Computed properties of AgMnZrS4 (Imma)

AgMnZrS4 was built from CuMnZrS4 (Imma; itself a constructed crystal) by replacing Cu by Li, then replacing Li by Ag.

r2SCAN: meta-GGA DFT (VASP), gave the structure
PBEsol: plane-wave DFT (VASP), relaxed for itself
MACE-MPA-0: machine-learned potential, relaxed for itself

Computing times, on virtual CPUs of a shared Intel Xeon server
Method | k-points | One run
r2SCAN (VASP) | 5×5×5 | not given
r2SCAN (GPAW) | 5×5×5 | 8.4 min on 8 CPUs
PBEsol (VASP) | 5×5×5 | not given
B1WC (VASP) | 2×2×2 | not given
HSE06 (VASP) | 2×2×2 | not given
MACE-MPA-0 | n/a | under 1 s on 1 CPU
PBEsol+DMFT (w2dynamics) | 6×6×6 | not given
One run is the wall time to compute the 14-atom cell from scratch, at fixed geometry with those k-points, plus any analysis of its bands, orbitals and charges, which differs between methods. Semilocal runs correct the energies, forces and stresses of B1WC (VASP) and HSE06 (VASP) for a coarse k-mesh, and a single run's time leaves them out. DMFT's k-points and times are for primitive cells, which can have fewer atoms, and one run covers its bands and all the iterations of its loop.

The formation energy's elemental references include antiferromagnetic fcc Mn and the S8 molecule. Bulk AgMnZrS4 was computed with parallel spins. At its relaxed geometry under PBEsol, one antiparallel start ends about 25 meV per magnetic atom lower, so the moment, gap and stability given are not the ground state's.

The crystal is orthorhombic, Imma (No. 74), with a = 7.448 Å, b = 7.545 Å, c = 10.422 Å. Its sites are S 8i (0.235, 3/4, 0.0110), 8h (0, 0.532, 0.2444); Mn 4d (1/4, 1/4, 3/4); Ag 4e (0, 1/4, 0.3628); Zr 4a (0, 0, 0). Zr has 6 S at 2.56 to 2.58 Å; Mn has 6 S at 2.49 Å; Ag has 4 S at 2.46 to 2.50 Å.

At 0 K, MACE-MPA-0 finds no imaginary vibration at the zone centre.

Method | Formation energy (eV/atom) | Spin moment per atom (μB) | Volume per atom (Å³) | Bulk modulus (GPa)
r2SCAN | −1.127 | 0.57 | 20.92 | n/a
PBEsol | −0.882 | 0.54 | 19.72 | n/a
MACE-MPA-0 | −0.866 | n/a | 21.20 | 68

It has no band gap in r2SCAN. It has none in HSE06 either. Dynamical mean-field theory (PBEsol+DMFT in w2dynamics; U = 6 eV and J = 0.76 eV on Mn d; a static U of 3 eV on S p) describes the paramagnet at 600 K. Such results depend on U and J, and some true Mott insulators stay metals. The paramagnet is a bad metal, in which d electrons of Mn scatter too strongly to form quasiparticles, so it has no mass enhancement. It has unscreened d moments of up to 4.1 μB.